Relaxed structures from a DFT study of these cases:
- NdLuO3 (Pnma)
- perovskite NdLuO3; stress-free
- ilmenite-type NdLuO3; stress-free
- 4H hexagonal NdLuO3; stress-free

They can include metastable forms, forms that only their symmetry keeps from distorting, and reference structures, such as a clean host or a free molecule. Many lattices were held, and may come from another functional. Learned potentials proposed many of the starting structures, and made any amorphous part.

A crystal, started in the perovskite structure (NdLuO3), relaxed in PBEsol with the lattice free:
{"group": "Pnma", "cell": {"a": 5.919, "b": 8.232, "c": 5.671}, "sites": [["Lu", "4b", 0, 0, 0.5], ["Nd", "4c", 0.0564, 0.25, 0.0194], ["O", "4c", 0.0559, 0.75, 0.372], ["O", "8d", 0.197, 0.5684, 0.8054]]}

A crystal, started in the perovskite structure (NdLuO3), relaxed in r2SCAN+rVV10 with the lattice free:
{"group": "Pnma", "cell": {"a": 5.939, "b": 8.238, "c": 5.688}, "sites": [["Lu", "4b", 0, 0, 0.5], ["Nd", "4c", 0.0562, 0.25, 0.0178], ["O", "4c", 0.0543, 0.75, 0.3743], ["O", "8d", 0.1957, 0.5664, 0.8069]]}

A crystal, started in the perovskite structure (NdLuO3), relaxed in LDA with the lattice free:
{"group": "Pnma", "cell": {"a": 5.879, "b": 8.146, "c": 5.628}, "sites": [["Lu", "4b", 0, 0, 0.5], ["Nd", "4c", 0.0578, 0.25, 0.0192], ["O", "4c", 0.0551, 0.75, 0.3725], ["O", "8d", 0.1968, 0.568, 0.8057]]}

A crystal, started in the ilmenite structure (NdLuO3), relaxed in PBEsol with the lattice free:
{"group": "R-3", "cell": {"a": 5.786, "c": 15.122}, "sites": [["Lu", "6c", 0, 0, 0.1476], ["Nd", "6c", 0, 0, 0.3658], ["O", "18f", 0.0231, 0.7218, 0.7531]]}

A crystal, started in the ilmenite structure (NdLuO3), loosely relaxed in r2SCAN+rVV10 with the lattice free:
{"group": "R-3", "cell": {"a": 5.799, "c": 15.175}, "sites": [["Lu", "6c", 0, 0, 0.1475], ["Nd", "6c", 0, 0, 0.3662], ["O", "18f", 0.0242, 0.7216, 0.7533]]}

A crystal, started in the ilmenite structure (NdLuO3), loosely relaxed in LDA with the lattice free:
{"group": "R-3", "cell": {"a": 5.745, "c": 14.951}, "sites": [["Lu", "6c", 0, 0, 0.1473], ["Nd", "6c", 0, 0, 0.3663], ["O", "18f", 0.0242, 0.7233, 0.753]]}

A crystal, started in the hexagonal perovskite structure (NdLuO3), loosely relaxed in PBEsol with the lattice free:
{"group": "P31c", "cell": {"a": 5.882, "c": 10.252}, "sites": [["Lu", "2b", "1/3", "2/3", 0.0852], ["Lu", "2b", "1/3", "2/3", 0.3797], ["Nd", "2a", 0, 0, 0.1027], ["Nd", "2b", "1/3", "2/3", 0.6967], ["O", "6c", 0.0349, 0.3874, 0.5138], ["O", "6c", 0.0692, 0.7006, 0.2331]]}

A crystal, started in the hexagonal perovskite structure (4 Lu, 4 Nd and 12 O atoms), relaxed in PBEsol with the lattice free:
20
Lattice="3.0214 5.2351 -0.2424 5.7796 0.1471 -0.6508 1.1162 -0.1709 -10.5037" pbc="T T T"
O 6.268 4.067 -10.744
O 2.675 1.766 -10.302
Nd 6.451 2.047 -9.661
Lu 3.67 0.233 -8.915
O 7.933 4.052 -8.166
O 4.865 1.719 -7.967
O 2.091 0.756 -7.584
Lu 3.223 2.349 -6.593
Nd 6.203 0.563 -6.399
O 7.537 2.366 -5.611
O 4.427 3.646 -5.322
O 4.194 0.645 -5.234
Lu 6.466 3.981 -4.635
Nd 3.666 2.081 -3.407
O 5.905 2.532 -2.987
O 2.752 0.068 -2.725
O 2.522 3.887 -2.537
Lu 6.895 3.971 -1.536
Nd 0.852 0.372 -1.446
O 4.734 0.541 -0.525

A crystal, started in the hexagonal perovskite structure (4 Lu, 4 Nd and 12 O atoms), loosely relaxed in r2SCAN+rVV10 with the lattice free:
20
Lattice="3.0278 5.2567 -0.2481 5.7836 0.1538 -0.6385 1.0935 -0.1459 -10.5064" pbc="T T T"
O 5.789 0.411 -10.981
O 6.232 4.114 -10.754
O 2.672 1.818 -10.314
Nd 6.456 2.115 -9.623
Lu 3.69 0.262 -8.943
O 7.892 4.032 -8.208
O 4.869 1.735 -7.946
O 2.104 0.76 -7.592
Lu 3.22 2.37 -6.605
Nd 6.218 0.589 -6.37
O 7.535 2.399 -5.605
O 4.427 3.667 -5.331
O 4.187 0.651 -5.23
Lu 6.461 4.014 -4.638
Nd 3.658 2.101 -3.394
O 8.295 4.076 -3.182
O 5.903 2.555 -2.984
O 2.732 0.08 -2.727
Lu 6.896 4 -1.526
Nd 0.837 0.384 -1.439

A crystal, started in the hexagonal perovskite structure (4 Lu, 4 Nd and 12 O atoms), loosely relaxed in LDA with the lattice free:
20
Lattice="2.9963 5.2033 -0.2432 5.7272 0.1496 -0.635 1.0909 -0.1533 -10.3794" pbc="T T T"
O 5.745 0.411 -10.874
O 6.179 4.065 -10.633
O 2.64 1.782 -10.185
Nd 6.4 2.088 -9.508
Lu 3.649 0.254 -8.837
O 7.81 3.978 -8.104
O 4.829 1.702 -7.849
O 2.08 0.745 -7.493
Lu 3.197 2.332 -6.513
Nd 6.162 0.571 -6.295
O 7.47 2.354 -5.531
O 4.382 3.622 -5.253
O 4.15 0.653 -5.167
Lu 6.406 3.969 -4.587
Nd 3.631 2.076 -3.345
O 8.214 4.035 -3.161
O 5.858 2.534 -2.955
O 2.713 0.07 -2.696
Lu 6.827 3.959 -1.515
Nd 0.828 0.381 -1.429
